Relaxed crystal structures

Ti3TaC (C2/m), relaxed in r2SCAN:
{"group": "C2/m", "cell": {"a": 9.69, "b": 4.247, "c": 8.147, "beta": 115.54}, "sites": [["Ti", "4i", 0.1126, 0, 0.1875], ["Ti", "4i", 0.1224, 0, 0.6755], ["Ti", "4i", 0.3649, 0, 0.0641], ["Ta", "4i", 0.3645, 0, 0.5468], ["C", "4i", 0.1251, 0, 0.9363]]}

TiTaMn2 (Fm-3m), relaxed in PBEsol:
{"group": "Fm-3m", "cell": {"a": 5.967}, "sites": [["Ti", "4a", 0, 0, 0], ["Ta", "4b", 0.5, 0.5, 0.5], ["Mn", "8c", 0.25, 0.25, 0.25]]}

TiTa2Mn (F-43m), relaxed in r2SCAN:
{"group": "F-43m", "cell": {"a": 6.419}, "sites": [["Ti", "4a", 0, 0, 0], ["Ta", "4b", 0.5, 0.5, 0.5], ["Mn", "4c", 0.25, 0.25, 0.25], ["Ta", "4d", 0.75, 0.75, 0.75]]}

Ta2MnC (P63/mmc), relaxed in r2SCAN:
{"group": "P6_3/mmc", "cell": {"a": 3.069, "c": 14.248}, "sites": [["Ta", "4f", "1/3", "2/3", 0.088], ["Mn", "2d", "1/3", "2/3", 0.75], ["C", "2a", 0, 0, 0]]}

Ti4MnC3 (P63/mmc), relaxed in r2SCAN:
{"group": "P6_3/mmc", "cell": {"a": 3.054, "c": 23.829}, "sites": [["Ti", "4f", "1/3", "2/3", 0.0508], ["Ti", "4e", 0, 0, 0.153], ["Mn", "2c", "1/3", "2/3", 0.25], ["C", "2a", 0, 0, 0], ["C", "4f", "2/3", "1/3", 0.1069]]}

Ta7MnC8 (Fm-3m), relaxed in r2SCAN:
{"group": "Fm-3m", "cell": {"a": 8.901}, "sites": [["Mn", "4a", 0, 0, 0], ["Ta", "4b", 0.5, 0.5, 0.5], ["Ta", "24d", 0, 0.25, 0.25], ["C", "24e", 0.2505, 0, 0], ["C", "8c", 0.25, 0.25, 0.25]]}

Ti4Ta3Mn (Im-3m), relaxed in r2SCAN:
{"group": "Im-3m", "cell": {"a": 6.485}, "sites": [["Mn", "2a", 0, 0, 0], ["Ta", "6b", 0, 0.5, 0.5], ["Ti", "8c", 0.25, 0.25, 0.25]]}

Ti2Ta5Mn (Pn-3m), relaxed in r2SCAN:
{"group": "Pn-3m", "origin": 1, "cell": {"a": 6.509}, "sites": [["Mn", "2a", 0, 0, 0], ["Ti", "4b", 0.25, 0.25, 0.25], ["Ta", "4c", 0.75, 0.75, 0.75], ["Ta", "6d", 0, 0.5, 0.5]]}

Ti8Ta18Mn (Im-3m), relaxed in r2SCAN:
{"group": "Im-3m", "cell": {"a": 9.844}, "sites": [["Mn", "2a", 0, 0, 0], ["Ti", "16f", 0.1648, 0.1648, 0.1648], ["Ta", "12e", 0.3364, 0, 0], ["Ta", "24h", 0, 0.3339, 0.3339]]}

Ti4CrC3 (Pbcm), relaxed in r2SCAN:
{"group": "Pbcm", "cell": {"a": 3.049, "b": 5.306, "c": 24.065}, "sites": [["Ti", "8e", 0.2462, 0.2494, 0.1509], ["Ti", "8e", 0.2494, 0.5834, 0.0501], ["Cr", "4d", 0.3154, 0.5705, 0.25], ["C", "4c", 0.2501, 0.25, 0], ["C", "8e", 0.2514, 0.5833, 0.6061]]}

TiTaMn6 (Pmm2), relaxed in r2SCAN:
{"group": "Pmm2", "cell": {"a": 3.827, "b": 7.927, "c": 3.969}, "sites": [["Ti", "1a", 0, 0, 0], ["Ta", "1d", 0.5, 0.5, 0.411], ["Mn", "1b", 0, 0.5, 0.9507], ["Mn", "1c", 0.5, 0, 0.4554], ["Mn", "2g", 0, 0.2557, 0.4612], ["Mn", "2h", 0.5, 0.2416, 0.9451]]}

TiTaMn6 (P4/mmm), no spin, relaxed in r2SCAN:
{"group": "P4/mmm", "cell": {"a": 4.073, "c": 5.783}, "sites": [["Ti", "1a", 0, 0, 0], ["Ta", "1d", 0.5, 0.5, 0.5], ["Mn", "1c", 0.5, 0.5, 0], ["Mn", "1b", 0, 0, 0.5], ["Mn", "4i", 0, 0.5, 0.2433]]}

Ti4Ta7Mn (P4/mmm), relaxed in r2SCAN:
{"group": "P4/mmm", "cell": {"a": 4.644, "c": 9.687}, "sites": [["Mn", "1a", 0, 0, 0], ["Ta", "1c", 0.5, 0.5, 0], ["Ti", "4i", 0, 0.5, 0.1603], ["Ta", "2g", 0, 0, 0.3336], ["Ta", "2h", 0.5, 0.5, 0.3293], ["Ta", "2e", 0, 0.5, 0.5]]}

Ti4Ta7Mn (P4/mmm), relaxed in PBEsol:
{"group": "P4/mmm", "cell": {"a": 4.581, "c": 9.491}, "sites": [["Mn", "1a", 0, 0, 0], ["Ta", "1c", 0.5, 0.5, 0], ["Ti", "4i", 0, 0.5, 0.1512], ["Ta", "2g", 0, 0, 0.329], ["Ta", "2h", 0.5, 0.5, 0.3269], ["Ta", "2e", 0, 0.5, 0.5]]}

Ti4Ta7Mn (P4/mmm), relaxed in r2SCAN:
{"group": "P4/mmm", "cell": {"a": 3.304, "c": 19.246}, "sites": [["Mn", "1a", 0, 0, 0], ["Ti", "2h", 0.5, 0.5, 0.073], ["Ti", "2g", 0, 0, 0.1594], ["Ta", "2h", 0.5, 0.5, 0.2428], ["Ta", "2g", 0, 0, 0.3277], ["Ta", "2h", 0.5, 0.5, 0.4136], ["Ta", "1b", 0, 0, 0.5]]}

Ti4Ta7Mn (P42/mmc), relaxed in r2SCAN:
{"group": "P4_2/mmc", "cell": {"a": 5.218, "c": 15.597}, "sites": [["Mn", "2c", 0, 0.5, 0], ["Ta", "4i", 0, 0.5, 0.3382], ["Ti", "4g", 0, 0, 0.0798], ["Ta", "2e", 0, 0, 0.25], ["Ti", "4k", 0.2552, 0.5, 0.5], ["Ta", "8p", 0.5, 0.2492, 0.3319]]}
